Relaxed surfaces of BaCo2Ge2 (I4/mmm)

Miller indices refer to the conventional cell with roughly a = 4.0 Å, c = 11.8 Å. A slab's termination, or an adsorbate's site, needn't be the most stable one. Unless it was free, the lattice is the bulk crystal's, which may come from another functional.

A (116) slab (8 Ba, 16 Co and 16 Ge atoms), relaxed in r2SCAN:
40
Lattice="5.8426 0 0 0 10.5263 0 0 0 27.4923" pbc="T T F"
Ba 2.921 1.058 7.981
Ge 2.921 8.301 7.96
Ge 2.921 4.552 8.332
Co 1.575 6.469 8.344
Co 4.268 6.469 8.344
Ge 0 0.264 9.43
Ba 0 3.683 9.662
Co 1.448 8.952 9.676
Co 4.394 8.952 9.676
Ge 0 7.1 9.916
Ge 2.921 2.733 11.033
Co 1.47 0.869 11.175
Co 4.372 0.869 11.175
Ba 2.921 6.153 11.406
Ge 2.921 9.58 11.368
Co 1.484 3.22 12.843
Co 4.359 3.22 12.843
Ge 0 1.415 12.908
Ge 0 5.034 12.881
Ba 0 8.499 12.969
Ba 2.921 0.31 14.523
Ge 2.921 3.775 14.612
Co 1.438 5.59 14.649
Co 4.405 5.59 14.649
Ge 2.921 7.395 14.584
Ba 0 2.657 16.086
Ge 0 9.756 16.124
Co 1.451 7.94 16.317
Co 4.392 7.94 16.317
Ge 0 6.077 16.459
Ge 2.921 1.71 17.576
Ba 2.921 5.126 17.83
Co 1.473 10.384 17.816
Co 4.37 10.384 17.816
Ge 2.921 8.545 18.062
Co 1.347 2.34 19.148
Co 4.496 2.34 19.149
Ge 0 4.258 19.16
Ge 0 0.508 19.532
Ba 0 7.752 19.512
